Relaxed crystal structures

K3NpO4(OH)2 (Pccn), relaxed in r2SCAN:
{"group": "Pccn", "cell": {"a": 9.95, "b": 10.878, "c": 6.636}, "sites": [["K", "4c", 0.25, 0.25, 0.0901], ["K", "8e", 0.0866, 0.6563, 0.0082], ["Np", "4a", 0, 0, 0], ["O", "8e", 0.0609, 0.1392, 0.853], ["O", "8e", 0.1225, 0.0615, 0.281], ["O", "8e", 0.1455, 0.5972, 0.4011], ["H", "8e", 0.2084, 0.0206, 0.2979]]}

Li5NpO6 (C2/m), relaxed in r2SCAN:
{"group": "C2/m", "cell": {"a": 5.182, "b": 9.032, "c": 5.133, "beta": 109.04}, "sites": [["Np", "2a", 0, 0, 0], ["Li", "4g", 0, 0.6675, 0], ["Li", "2d", 0, 0.5, 0.5], ["Li", "4h", 0, 0.1854, 0.5], ["O", "4i", 0.7612, 0, 0.2308], ["O", "8j", 0.2379, 0.1584, 0.2424]]}

LiBa2NpO6 (Fm-3m), relaxed in r2SCAN:
{"group": "Fm-3m", "cell": {"a": 8.371}, "sites": [["Np", "4a", 0, 0, 0], ["Li", "4b", 0.5, 0.5, 0.5], ["Ba", "8c", 0.25, 0.25, 0.25], ["O", "24e", 0.2401, 0, 0]]}

LiBa2NpO6 (I4/m), relaxed in r2SCAN:
{"group": "I4/m", "cell": {"a": 5.916, "c": 8.411}, "sites": [["Np", "2a", 0, 0, 0], ["Li", "2b", 0, 0, 0.5], ["Ba", "4d", 0, 0.5, 0.25], ["O", "4e", 0, 0, 0.2392], ["O", "8h", 0.2592, 0.2198, 0]]}

LiCa2NpO6 (P21/c), relaxed in r2SCAN:
{"group": "P2_1/n", "cell": {"a": 5.549, "b": 5.71, "c": 8.096, "beta": 87.33}, "sites": [["Np", "2a", 0, 0, 0], ["Li", "2d", 0, 0, 0.5], ["Ca", "4e", 0.472, 0.058, 0.2401], ["O", "4e", 0.6236, 0.4456, 0.2681], ["O", "4e", 0.1907, 0.2799, 0.0736], ["O", "4e", 0.7113, 0.1963, 0.9484]]}

Li3MgNpO6 (C2), relaxed in r2SCAN:
{"group": "C2", "cell": {"a": 5.243, "b": 9.042, "c": 5.194, "beta": 110.32}, "sites": [["Np", "2a", 0, 0, 0], ["Li", "2a", 0, 0.6689, 0], ["Li", "2b", 0, 0.4997, 0.5], ["Mg", "2b", 0, 0.1898, 0.5], ["Li", "2b", 0, 0.818, 0.5], ["O", "4c", 0.7776, 0.0183, 0.2338], ["O", "4c", 0.245, 0.1505, 0.2604], ["O", "4c", 0.2255, 0.8399, 0.2619]]}

Li3MgNpO6 (C2), relaxed in r2SCAN:
{"group": "C2", "cell": {"a": 5.112, "b": 9.252, "c": 5.087, "beta": 106.24}, "sites": [["Np", "2a", 0, 0, 0], ["Li", "2a", 0, 0.6739, 0], ["Mg", "2b", 0, 0.4863, 0.5], ["Li", "2b", 0, 0.1777, 0.5], ["Li", "2b", 0, 0.7983, 0.5], ["O", "4c", 0.7621, 0.0131, 0.2397], ["O", "4c", 0.256, 0.1416, 0.257], ["O", "4c", 0.2247, 0.8448, 0.2558]]}

Li8MgNp2O12 (P-1), relaxed in r2SCAN:
{"group": "P-1", "cell": {"a": 6.12, "b": 5.244, "c": 8.345, "alpha": 66.23, "beta": 89.06, "gamma": 71.73}, "sites": [["Np", "1a", 0, 0, 0], ["Np", "1f", 0.5, 0, 0.5], ["Mg", "1d", 0.5, 0, 0], ["Li", "2i", 0.8361, 0.6691, 0.8291], ["Li", "2i", 0.3365, 0.6647, 0.338], ["Li", "2i", 0.1481, 0.4332, 0.6415], ["Li", "2i", 0.6545, 0.352, 0.163], ["O", "2i", 0.0028, 0.0128, 0.2221], ["O", "2i", 0.5147, -0.0076, 0.7489], ["O", "2i", 0.165, 0.3189, 0.9143], ["O", "2i", 0.3292, 0.6912, 0.074], ["O", "2i", 0.6435, 0.3133, 0.4169], ["O", "2i", 0.8026, 0.665, 0.5775]]}

Li5NpO6 (P3112), relaxed in r2SCAN:
{"group": "P3_112", "cell": {"a": 5.196, "c": 14.564}, "sites": [["Np", "3a", 0.1092, 0.8908, "1/3"], ["Li", "3a", 0.4438, 0.5562, "1/3"], ["Li", "3a", 0.7768, 0.2232, "1/3"], ["Li", "3b", 0.1279, 0.8721, "5/6"], ["Li", "3b", 0.447, 0.553, "5/6"], ["Li", "3b", 0.7625, 0.2375, "5/6"], ["O", "6c", 0.4241, 0.8896, 0.4136], ["O", "6c", 0.11, 0.2062, 0.4109], ["O", "6c", 0.7924, 0.5726, 0.4142]]}

La3NpO8 (Pm-3m), relaxed in r2SCAN:
{"group": "Pm-3m", "cell": {"a": 5.538}, "sites": [["Np", "1a", 0, 0, 0], ["La", "3c", 0, 0.5, 0.5], ["O", "8g", 0.2287, 0.2287, 0.2287]]}

La3NpO8 (Cmc21), relaxed in r2SCAN:
{"group": "Cmc2_1", "cell": {"a": 8.882, "b": 12.545, "c": 6.395}, "sites": [["La", "4a", 0, 0.1022, 0], ["La", "8b", 0.2172, 0.3927, 0.0317], ["Np", "4a", 0, 0.3139, 0.5048], ["O", "4a", 0, 0.1574, 0.5639], ["O", "4a", 0, 0.2889, 0.1959], ["O", "4a", 0, 0.3282, 0.8089], ["O", "4a", 0, 0.471, 0.4677], ["O", "8b", 0.1632, 0.0117, 0.2646], ["O", "8b", 0.2297, 0.3033, 0.4765]]}

La3NpO8 (C2/c), relaxed in r2SCAN:
{"group": "C2/c", "cell": {"a": 8.831, "b": 12.516, "c": 6.453, "beta": 91.66}, "sites": [["La", "4e", 0, 0.1017, 0.25], ["La", "8f", 0.2174, 0.3911, 0.2127], ["Np", "4e", 0, 0.6829, 0.25], ["O", "4e", 0, 0.5239, 0.25], ["O", "4e", 0, 0.8408, 0.25], ["O", "8f", 0.0267, 0.3075, 0.4452], ["O", "8f", 0.1624, 0.011, 0.5077], ["O", "8f", 0.2283, 0.3098, 0.8087]]}

La2AcNpO8 (C2/c), relaxed in r2SCAN:
{"group": "C2/c", "cell": {"a": 8.916, "b": 12.588, "c": 6.511, "beta": 91.69}, "sites": [["Ac", "4e", 0, 0.1075, 0.25], ["La", "8f", 0.2155, 0.3934, 0.2128], ["Np", "4e", 0, 0.6847, 0.25], ["O", "4e", 0, 0.5262, 0.25], ["O", "4e", 0, 0.8424, 0.25], ["O", "8f", 0.026, 0.3081, 0.4456], ["O", "8f", 0.1689, 0.0099, 0.5113], ["O", "8f", 0.2246, 0.3062, 0.8072]]}

La2AcNpO8 (P21/m), relaxed in r2SCAN:
{"group": "P2_1/m", "cell": {"a": 8.039, "b": 6.09, "c": 9.152, "beta": 115.42}, "sites": [["Ac", "2e", 0.0904, 0.25, 0.9176], ["La", "2e", 0.3156, 0.25, 0.3725], ["La", "2e", 0.5823, 0.25, 0.8568], ["Np", "2e", 0.6997, 0.25, 0.288], ["O", "2e", 0.9549, 0.25, 0.4087], ["O", "2e", 0.4467, 0.25, 0.1481], ["O", "4f", 0.7051, 0.0199, 0.126], ["O", "4f", 0.6053, 0.003, 0.3994], ["O", "4f", 0.1845, -0.011, 0.1591]]}

La2AcNpO8 (Cmcm), relaxed in r2SCAN:
{"group": "Cmcm", "cell": {"a": 8.954, "b": 12.572, "c": 6.545}, "sites": [["La", "8g", 0.2162, 0.1054, 0.25], ["Ac", "4c", 0, 0.3919, 0.25], ["Np", "4c", 0, 0.8139, 0.25], ["O", "4c", 0, 0.6556, 0.25], ["O", "4c", 0, 0.9728, 0.25], ["O", "8e", 0.3309, 0, 0], ["O", "8f", 0, 0.1916, 0.0554], ["O", "8g", 0.226, 0.8014, 0.25]]}
